Relaxed structures: P63/mmc Ta4AlC3(0001) on Fm-3m BaSe(100)

15 cells of Ta4AlC3(0001) on 6 of BaSe(100), with [11-20] along [011]; the film is strained by +3.8% and −0.1% in the plane and −1.5% along its normal. The learned potential PET-MAD placed the film on the substrate, for up to three pairs of terminations. DFT then relaxed up to 6 Å on each side of the interface, with the rest of the substrate held and the rest of the film rigid, and the same atoms of each slab alone.

The interface (15 Al, 36 Ba, 45 C, 36 Se and 60 Ta atoms), relaxed in r2SCAN+rVV10:
192
Lattice="-9.3468 0 0 -4.6734 -14.0203 0 0 0 43.2" pbc="T T F"
Se -9.345 -14.015 7.061
Se -4.672 -14.015 7.061
Ba -11.681 -11.68 7.084
Ba -7.008 -11.68 7.084
Se -9.345 -9.342 7.061
Se -4.672 -9.342 7.061
Ba -11.681 -7.006 7.084
Ba -7.008 -7.006 7.084
Se -9.345 -4.668 7.061
Se -4.672 -4.668 7.061
Ba -7.008 -2.333 7.084
Ba -2.334 -2.333 7.084
Ba -14.017 -14.015 10.313
Ba -9.344 -14.015 10.313
Se -11.682 -11.677 10.319
Se -7.008 -11.677 10.319
Ba -9.344 -9.342 10.313
Ba -4.67 -9.342 10.313
Se -7.008 -7.004 10.319
Se -2.335 -7.004 10.319
Ba -9.344 -4.668 10.313
Ba -4.67 -4.668 10.313
Se -7.008 -2.33 10.319
Se -2.335 -2.33 10.319
Ba -11.684 -11.684 13.634
Ba -7.01 -11.684 13.634
Se -9.347 -9.347 13.634
Se -4.673 -9.347 13.634
Ba -7.01 -7.01 13.634
Ba -2.337 -7.01 13.634
Se -9.347 -4.673 13.634
Se -4.673 -4.673 13.634
Ba -7.01 -2.337 13.634
Ba -2.337 -2.337 13.634
Se -4.673 0 13.634
Se 0 0 13.634
Se -11.684 -11.684 16.938
Se -7.01 -11.684 16.938
Ba -9.347 -9.347 16.938
Ba -4.673 -9.347 16.938
Se -7.01 -7.01 16.938
Se -2.337 -7.01 16.938
Ba -9.347 -4.673 16.938
Ba -4.673 -4.673 16.938
Se -7.01 -2.337 16.938
Se -2.337 -2.337 16.938
Ba -4.673 0 16.938
Ba 0 0 16.938
Ba -7.012 -7.04 20.141
Ba -11.686 -11.7 20.235
Se -9.396 -9.302 20.196
Se -4.628 -9.302 20.197
Ba -2.338 -6.961 20.158
Se -9.291 -4.693 20.216
Se -4.732 -4.694 20.217
Ba -7.011 -2.294 20.167
Se -14.003 -14.014 20.272
Se -9.367 -14.014 20.272
Ba -7.012 -11.664 20.267
Ba -2.338 -2.348 20.287
Se -7.015 -11.481 23.468
Ba -9.437 -9.421 23.451
Ba -4.593 -9.422 23.451
Ba -9.226 -4.554 23.492
Ba -4.802 -4.555 23.492
Se -2.341 -2.528 23.485
Ba -9.15 -13.989 23.584
Ba -4.877 -13.988 23.584
Se -11.688 -11.697 24.128
Se -2.34 -6.677 24.431
Se -7.014 -2.007 24.396
Se -7.014 -7.348 24.468
Ta -7.014 -11.329 26.395
Ta -2.342 -2.802 26.429
Ta -10.151 -11.275 26.519
Ta -3.877 -11.273 26.52
Ta -11.687 -8.404 26.56
Ta -8.557 -8.426 26.59
Ta -5.472 -8.424 26.59
Ta -7.013 -5.666 26.563
Ta -10.17 -5.644 26.579
Ta -3.858 -5.644 26.58
Ta -8.561 -2.838 26.56
Ta -5.467 -2.839 26.56
Ta -7.013 -0.066 26.552
Ta -3.885 -0.024 26.649
Ta -0.799 -0.022 26.651
C -7.014 -9.429 27.643
C -11.688 -12.2 27.684
C -8.571 -12.16 27.691
C -5.459 -12.158 27.692
C -10.135 -9.405 27.697
C -3.894 -9.404 27.697
C -8.574 -6.575 27.709
C -5.454 -6.575 27.711
C -2.341 -6.605 27.746
C -10.152 -3.772 27.685
C -7.015 -3.771 27.695
C -3.877 -3.773 27.685
C -8.553 -0.99 27.726
C -5.478 -0.991 27.726
C -2.342 -1.029 27.715
Ta -8.553 -10.337 28.936
Ta -5.475 -10.336 28.936
Ta -13.23 -13.126 28.973
Ta -10.144 -13.127 28.975
Ta -7.013 -13.129 28.976
Ta -11.686 -10.337 28.967
Ta -10.124 -7.527 28.984
Ta -7.013 -7.516 29.003
Ta -3.902 -7.529 28.983
Ta -8.558 -4.722 28.963
Ta -5.468 -4.723 28.963
Ta -2.339 -4.715 28.966
Ta -7.014 -1.92 28.999
Ta -3.892 -1.933 28.964
Ta -0.789 -1.932 28.964
C -10.13 -11.276 30.299
C -7.015 -11.273 30.298
C -3.9 -11.276 30.299
C -11.688 -8.479 30.301
C -8.569 -8.48 30.304
C -5.461 -8.48 30.304
C -10.134 -5.672 30.306
C -7.015 -5.669 30.305
C -3.896 -5.672 30.306
C -8.575 -2.87 30.306
C -5.457 -2.87 30.306
C -2.341 -2.867 30.297
C -7.015 -0.059 30.307
C -3.9 -0.064 30.307
C -0.784 -0.063 30.307
Ta -11.689 -12.228 31.61
Ta -8.574 -12.228 31.61
Ta -5.458 -12.228 31.61
Ta -10.131 -9.424 31.61
Ta -7.016 -9.424 31.61
Ta -3.9 -9.424 31.61
Ta -8.574 -6.619 31.61
Ta -5.458 -6.619 31.61
Ta -2.342 -6.619 31.61
Ta -10.131 -3.815 31.61
Ta -7.016 -3.815 31.61
Ta -3.9 -3.815 31.61
Ta -8.574 -1.011 31.61
Ta -5.458 -1.011 31.61
Ta -2.342 -1.011 31.61
C -13.248 -13.167 32.883
C -10.133 -13.167 32.883
C -7.017 -13.167 32.883
C -11.691 -10.363 32.883
C -8.575 -10.363 32.883
C -5.459 -10.363 32.883
C -10.133 -7.559 32.883
C -7.017 -7.559 32.883
C -3.901 -7.559 32.883
C -8.575 -4.755 32.883
C -5.459 -4.755 32.883
C -2.344 -4.755 32.883
C -7.017 -1.951 32.883
C -3.901 -1.951 32.883
C -0.786 -1.951 32.883
Ta -10.132 -11.308 34.047
Ta -7.017 -11.308 34.047
Ta -3.901 -11.308 34.047
Ta -11.69 -8.504 34.047
Ta -8.575 -8.504 34.047
Ta -5.459 -8.504 34.047
Ta -10.132 -5.7 34.047
Ta -7.017 -5.7 34.047
Ta -3.901 -5.7 34.047
Ta -8.575 -2.896 34.047
Ta -5.459 -2.896 34.047
Ta -2.343 -2.896 34.047
Ta -7.017 -0.092 34.047
Ta -3.901 -0.092 34.047
Ta -0.786 -0.092 34.047
Al -11.688 -12.25 36.211
Al -8.572 -12.25 36.211
Al -5.456 -12.25 36.211
Al -10.13 -9.446 36.211
Al -7.014 -9.446 36.211
Al -3.899 -9.446 36.211
Al -8.572 -6.642 36.211
Al -5.456 -6.642 36.211
Al -2.341 -6.642 36.211
Al -10.13 -3.838 36.211
Al -7.014 -3.838 36.211
Al -3.899 -3.838 36.211
Al -8.572 -1.034 36.211
Al -5.456 -1.034 36.211
Al -2.341 -1.034 36.211

The strained slab of P63/mmc Ta4AlC3(0001) alone (15 Al, 45 C and 60 Ta atoms), relaxed in r2SCAN+rVV10:
120
Lattice="-9.3468 0 0 -4.6734 -14.0203 0 0 0 23.04" pbc="T T F"
Ta -10.13 -11.236 6.696
Ta -7.014 -11.236 6.696
Ta -3.899 -11.236 6.696
Ta -11.688 -8.432 6.696
Ta -8.572 -8.432 6.696
Ta -5.457 -8.432 6.696
Ta -10.13 -5.628 6.696
Ta -7.014 -5.628 6.696
Ta -3.899 -5.628 6.696
Ta -8.572 -2.824 6.696
Ta -5.457 -2.824 6.696
Ta -2.341 -2.824 6.696
Ta -7.014 -0.02 6.696
Ta -3.899 -0.02 6.696
Ta -0.783 -0.02 6.696
C -11.688 -12.179 7.822
C -8.573 -12.179 7.822
C -5.457 -12.179 7.822
C -10.131 -9.375 7.822
C -7.015 -9.375 7.822
C -3.899 -9.375 7.822
C -8.573 -6.571 7.822
C -5.457 -6.571 7.822
C -2.342 -6.571 7.822
C -10.131 -3.767 7.822
C -7.015 -3.767 7.822
C -3.899 -3.767 7.822
C -8.573 -0.963 7.822
C -5.457 -0.963 7.822
C -2.342 -0.963 7.822
Ta -13.245 -13.12 9.11
Ta -10.13 -13.12 9.11
Ta -7.014 -13.12 9.11
Ta -11.687 -10.316 9.11
Ta -8.572 -10.316 9.11
Ta -5.456 -10.316 9.11
Ta -10.13 -7.512 9.11
Ta -7.014 -7.512 9.11
Ta -3.899 -7.512 9.11
Ta -8.572 -4.708 9.11
Ta -5.456 -4.708 9.11
Ta -2.341 -4.708 9.11
Ta -7.014 -1.904 9.11
Ta -3.899 -1.904 9.11
Ta -0.783 -1.904 9.11
C -10.129 -11.265 10.441
C -7.014 -11.265 10.441
C -3.898 -11.265 10.441
C -11.687 -8.461 10.441
C -8.572 -8.461 10.441
C -5.456 -8.461 10.441
C -10.129 -5.657 10.441
C -7.014 -5.657 10.441
C -3.898 -5.657 10.441
C -8.572 -2.853 10.441
C -5.456 -2.853 10.441
C -2.34 -2.853 10.441
C -7.014 -0.049 10.441
C -3.898 -0.049 10.441
C -0.783 -0.049 10.441
Ta -11.687 -12.217 11.737
Ta -8.571 -12.217 11.737
Ta -5.455 -12.217 11.737
Ta -10.129 -9.413 11.737
Ta -7.013 -9.413 11.737
Ta -3.898 -9.413 11.737
Ta -8.571 -6.609 11.737
Ta -5.456 -6.609 11.737
Ta -2.34 -6.609 11.737
Ta -10.129 -3.805 11.737
Ta -7.013 -3.805 11.737
Ta -3.898 -3.805 11.737
Ta -8.571 -1.001 11.737
Ta -5.455 -1.001 11.737
Ta -2.34 -1.001 11.737
C -13.246 -13.157 13.01
C -10.13 -13.157 13.01
C -7.015 -13.157 13.01
C -11.688 -10.353 13.01
C -8.572 -10.353 13.01
C -5.457 -10.353 13.01
C -10.13 -7.549 13.01
C -7.015 -7.549 13.01
C -3.899 -7.549 13.01
C -8.572 -4.745 13.01
C -5.457 -4.745 13.01
C -2.341 -4.745 13.01
C -7.015 -1.941 13.01
C -3.899 -1.941 13.01
C -0.783 -1.941 13.01
Ta -10.13 -11.298 14.174
Ta -7.014 -11.298 14.174
Ta -3.899 -11.298 14.174
Ta -11.688 -8.494 14.174
Ta -8.572 -8.494 14.174
Ta -5.457 -8.494 14.174
Ta -10.13 -5.689 14.174
Ta -7.014 -5.689 14.174
Ta -3.899 -5.689 14.174
Ta -8.572 -2.885 14.174
Ta -5.457 -2.885 14.174
Ta -2.341 -2.885 14.174
Ta -7.014 -0.081 14.174
Ta -3.899 -0.081 14.174
Ta -0.783 -0.081 14.174
Al -11.685 -12.24 16.338
Al -8.569 -12.24 16.338
Al -5.454 -12.24 16.338
Al -10.127 -9.436 16.338
Al -7.012 -9.436 16.338
Al -3.896 -9.436 16.338
Al -8.569 -6.632 16.338
Al -5.454 -6.632 16.338
Al -2.338 -6.632 16.338
Al -10.127 -3.828 16.338
Al -7.012 -3.828 16.338
Al -3.896 -3.828 16.338
Al -8.569 -1.024 16.338
Al -5.454 -1.024 16.338
Al -2.338 -1.024 16.338

The interface (15 Al, 36 Ba, 45 C, 36 Se and 60 Ta atoms), relaxed in r2SCAN+rVV10:
192
Lattice="-9.3468 0 0 -4.6734 -14.0203 0 0 0 43.2" pbc="T T F"
Se -9.345 -14.015 7.102
Se -4.672 -14.015 7.102
Ba -11.681 -11.68 7.124
Ba -7.008 -11.68 7.124
Se -9.345 -9.342 7.102
Se -4.672 -9.342 7.102
Ba -11.681 -7.006 7.124
Ba -7.008 -7.006 7.124
Se -9.345 -4.668 7.102
Se -4.672 -4.668 7.102
Ba -7.008 -2.333 7.124
Ba -2.334 -2.333 7.124
Ba -14.017 -14.015 10.354
Ba -9.344 -14.015 10.354
Se -11.682 -11.677 10.36
Se -7.008 -11.677 10.36
Ba -9.344 -9.342 10.354
Ba -4.67 -9.342 10.354
Se -7.008 -7.004 10.36
Se -2.335 -7.004 10.36
Ba -9.344 -4.668 10.354
Ba -4.67 -4.668 10.354
Se -7.008 -2.33 10.36
Se -2.335 -2.33 10.36
Ba -11.684 -11.684 13.675
Ba -7.01 -11.684 13.675
Se -9.347 -9.347 13.675
Se -4.673 -9.347 13.675
Ba -7.01 -7.01 13.675
Ba -2.337 -7.01 13.675
Se -9.347 -4.673 13.675
Se -4.673 -4.673 13.675
Ba -7.01 -2.337 13.675
Ba -2.337 -2.337 13.675
Se -4.673 0 13.675
Se 0 0 13.675
Se -11.684 -11.684 16.979
Se -7.01 -11.684 16.979
Ba -9.347 -9.347 16.979
Ba -4.673 -9.347 16.979
Se -7.01 -7.01 16.979
Se -2.337 -7.01 16.979
Ba -9.347 -4.673 16.979
Ba -4.673 -4.673 16.979
Se -7.01 -2.337 16.979
Se -2.337 -2.337 16.979
Ba -4.673 0 16.979
Ba 0 0 16.979
Se -4.692 -9.357 20.209
Se -4.695 -4.678 20.199
Ba -2.363 -2.318 20.243
Se -0.009 -0.005 20.247
Se -9.367 -13.969 20.272
Ba -11.698 -11.699 20.316
Ba -7.029 -11.7 20.307
Se -9.361 -9.355 20.331
Ba -7.031 -7.012 20.309
Ba -2.351 -7.013 20.3
Se -9.354 -4.694 20.257
Ba -7.01 -2.317 20.282
Ba -4.71 -9.398 23.387
Ba -4.67 -4.565 23.407
Se -2.441 -2.245 23.446
Ba -9.435 -4.649 23.51
Ba -9.393 -0.157 23.514
Ba -9.351 -13.926 23.588
Se -6.917 -2.206 23.59
Ba -9.418 -9.203 23.691
Se -11.93 -11.86 23.788
Se -6.857 -11.837 23.777
Se -2.577 -6.987 23.752
Se -6.863 -6.942 23.774
Al -6.367 -1.74 26.236
Al -6.469 -12.119 26.336
Al -9.464 -11.631 26.342
Al -12.431 -12.189 26.354
Al -6.492 -6.925 26.356
Al -9.45 -6.781 26.412
Al -3.084 -6.836 26.351
Al -3.28 -1.645 26.361
Al -11.19 -9.556 26.48
Al -7.764 -9.535 26.487
Al -1.688 -4.159 26.529
Al -9.486 -1.651 26.529
Al -4.795 -9.54 26.584
Al -8.077 -4.138 26.555
Al -4.699 -3.997 26.568
Ta -7.908 -0.328 28.532
Ta -4.803 -0.335 28.541
Ta -1.693 -0.323 28.539
Ta -11.043 -11.497 28.639
Ta -7.895 -11.497 28.637
Ta -4.794 -11.514 28.596
Ta -9.474 -8.719 28.633
Ta -4.792 -5.915 28.604
Ta -6.373 -3.146 28.65
Ta -6.342 -8.695 28.697
Ta -3.25 -8.696 28.697
Ta -11.023 -5.934 28.67
Ta -7.918 -5.932 28.668
Ta -3.217 -3.139 28.707
Ta -9.487 -3.17 28.758
C -11.028 -13.402 29.759
C -7.924 -13.403 29.756
C -4.798 -13.412 29.755
C -12.603 -10.579 29.836
C -9.471 -10.576 29.835
C -6.339 -10.578 29.837
C -11.013 -7.784 29.849
C -7.93 -7.785 29.849
C -6.339 -4.987 29.839
C -7.913 -2.15 29.823
C -4.807 -2.15 29.809
C -1.683 -2.131 29.841
C -4.795 -7.758 29.857
C -9.47 -5.024 29.887
C -3.258 -4.997 29.853
Ta -12.589 -12.453 31.061
Ta -9.472 -12.458 31.06
Ta -6.359 -12.456 31.06
Ta -4.799 -9.654 31.11
Ta -11.035 -9.65 31.107
Ta -7.915 -9.649 31.106
Ta -9.47 -6.849 31.109
Ta -6.351 -6.836 31.099
Ta -3.248 -6.835 31.102
Ta -7.911 -4.04 31.12
Ta -4.803 -4.029 31.1
Ta -1.687 -4.045 31.13
Ta -9.474 -1.206 31.07
Ta -6.361 -1.219 31.065
Ta -3.244 -1.209 31.071
C -11.031 -11.505 32.407
C -7.915 -11.505 32.407
C -4.8 -11.505 32.407
C -9.473 -8.701 32.407
C -6.357 -8.701 32.407
C -3.242 -8.701 32.407
C -11.031 -5.897 32.407
C -7.915 -5.897 32.407
C -4.8 -5.897 32.407
C -9.473 -3.093 32.407
C -6.357 -3.093 32.407
C -3.242 -3.093 32.407
C -7.915 -0.289 32.407
C -4.8 -0.289 32.407
C -1.684 -0.289 32.407
Ta -11.03 -13.354 33.71
Ta -7.914 -13.354 33.71
Ta -4.799 -13.354 33.71
Ta -12.588 -10.55 33.71
Ta -9.472 -10.55 33.71
Ta -6.357 -10.55 33.71
Ta -11.03 -7.745 33.71
Ta -7.914 -7.745 33.71
Ta -4.799 -7.745 33.71
Ta -9.472 -4.941 33.71
Ta -6.356 -4.941 33.71
Ta -3.241 -4.941 33.71
Ta -7.914 -2.137 33.71
Ta -4.799 -2.137 33.71
Ta -1.683 -2.137 33.71
C -12.591 -12.414 34.978
C -9.475 -12.414 34.978
C -6.36 -12.414 34.978
C -11.033 -9.61 34.978
C -7.918 -9.61 34.978
C -4.802 -9.61 34.978
C -9.475 -6.806 34.978
C -6.36 -6.806 34.978
C -3.244 -6.806 34.978
C -7.918 -4.002 34.978
C -4.802 -4.002 34.978
C -1.686 -4.002 34.978
C -9.475 -1.198 34.978
C -6.36 -1.198 34.978
C -3.244 -1.198 34.978
Ta -11.036 -11.472 36.148
Ta -7.921 -11.472 36.148
Ta -4.805 -11.472 36.148
Ta -9.479 -8.668 36.148
Ta -6.363 -8.668 36.148
Ta -3.247 -8.668 36.148
Ta -11.036 -5.864 36.148
Ta -7.921 -5.864 36.148
Ta -4.805 -5.864 36.148
Ta -9.479 -3.059 36.148
Ta -6.363 -3.059 36.148
Ta -3.247 -3.059 36.148
Ta -7.921 -0.255 36.148
Ta -4.805 -0.255 36.148
Ta -1.69 -0.255 36.148

The strained slab of P63/mmc Ta4AlC3(0001) alone (15 Al, 45 C and 60 Ta atoms), relaxed in r2SCAN+rVV10:
120
Lattice="-9.3468 0 0 -4.6734 -14.0203 0 0 0 23.04" pbc="T T F"
Al -12.607 -12.463 6.625
Al -9.492 -12.462 6.625
Al -6.375 -12.464 6.625
Al -11.05 -9.659 6.625
Al -7.933 -9.658 6.625
Al -4.818 -9.658 6.625
Al -9.491 -6.854 6.625
Al -6.375 -6.856 6.625
Al -3.26 -6.855 6.625
Al -4.818 -4.05 6.625
Al -1.702 -4.051 6.625
Al -7.934 -4.05 6.625
Al -9.491 -1.246 6.625
Al -6.376 -1.247 6.625
Al -3.26 -1.247 6.625
Ta -11.049 -11.513 8.834
Ta -7.933 -11.513 8.833
Ta -4.817 -11.512 8.833
Ta -9.491 -8.709 8.833
Ta -6.375 -8.709 8.834
Ta -3.26 -8.709 8.834
Ta -11.049 -5.904 8.834
Ta -7.933 -5.904 8.833
Ta -4.817 -5.904 8.833
Ta -9.491 -3.1 8.834
Ta -6.375 -3.1 8.834
Ta -3.26 -3.1 8.833
Ta -7.933 -0.296 8.834
Ta -4.818 -0.296 8.833
Ta -1.702 -0.296 8.834
C -11.049 -13.371 10.022
C -7.933 -13.371 10.022
C -4.817 -13.371 10.022
C -12.606 -10.567 10.022
C -9.491 -10.567 10.022
C -6.375 -10.567 10.022
C -11.049 -7.763 10.022
C -7.933 -7.763 10.022
C -4.817 -7.763 10.022
C -9.491 -4.959 10.022
C -6.375 -4.959 10.022
C -3.26 -4.959 10.022
C -7.933 -2.155 10.022
C -4.817 -2.155 10.022
C -1.702 -2.155 10.022
Ta -12.608 -12.433 11.287
Ta -9.493 -12.433 11.287
Ta -6.377 -12.433 11.287
Ta -11.05 -9.629 11.287
Ta -7.935 -9.629 11.287
Ta -4.819 -9.629 11.287
Ta -9.493 -6.825 11.287
Ta -6.377 -6.825 11.287
Ta -3.261 -6.825 11.287
Ta -7.935 -4.021 11.287
Ta -4.819 -4.021 11.287
Ta -1.704 -4.021 11.287
Ta -9.493 -1.217 11.288
Ta -6.377 -1.217 11.288
Ta -3.261 -1.217 11.287
C -11.05 -11.483 12.597
C -7.934 -11.483 12.597
C -4.818 -11.483 12.597
C -9.492 -8.679 12.597
C -6.376 -8.679 12.597
C -3.261 -8.679 12.597
C -11.05 -5.875 12.597
C -7.934 -5.875 12.597
C -4.818 -5.875 12.597
C -9.492 -3.071 12.597
C -6.376 -3.071 12.597
C -3.261 -3.071 12.597
C -7.934 -0.267 12.597
C -4.818 -0.267 12.597
C -1.703 -0.267 12.597
Ta -11.049 -13.332 13.9
Ta -7.933 -13.332 13.9
Ta -4.818 -13.332 13.9
Ta -12.607 -10.528 13.9
Ta -9.491 -10.528 13.9
Ta -6.375 -10.528 13.9
Ta -11.049 -7.724 13.9
Ta -7.933 -7.724 13.9
Ta -4.818 -7.724 13.9
Ta -9.491 -4.92 13.9
Ta -6.375 -4.92 13.9
Ta -3.26 -4.92 13.9
Ta -7.933 -2.116 13.9
Ta -4.818 -2.116 13.9
Ta -1.702 -2.116 13.9
C -12.61 -12.392 15.169
C -9.494 -12.392 15.169
C -6.379 -12.392 15.169
C -11.052 -9.588 15.169
C -7.936 -9.588 15.169
C -4.821 -9.588 15.169
C -9.494 -6.784 15.169
C -6.379 -6.784 15.169
C -3.263 -6.784 15.169
C -7.936 -3.98 15.169
C -4.821 -3.98 15.169
C -1.705 -3.98 15.169
C -9.494 -1.176 15.169
C -6.379 -1.176 15.169
C -3.263 -1.176 15.169
Ta -11.055 -11.45 16.339
Ta -7.94 -11.45 16.339
Ta -4.824 -11.45 16.339
Ta -9.497 -8.646 16.339
Ta -6.382 -8.646 16.339
Ta -3.266 -8.646 16.339
Ta -11.055 -5.842 16.339
Ta -7.94 -5.842 16.339
Ta -4.824 -5.842 16.339
Ta -9.497 -3.038 16.339
Ta -6.382 -3.038 16.339
Ta -3.266 -3.038 16.339
Ta -7.94 -0.234 16.339
Ta -4.824 -0.234 16.339
Ta -1.708 -0.234 16.339
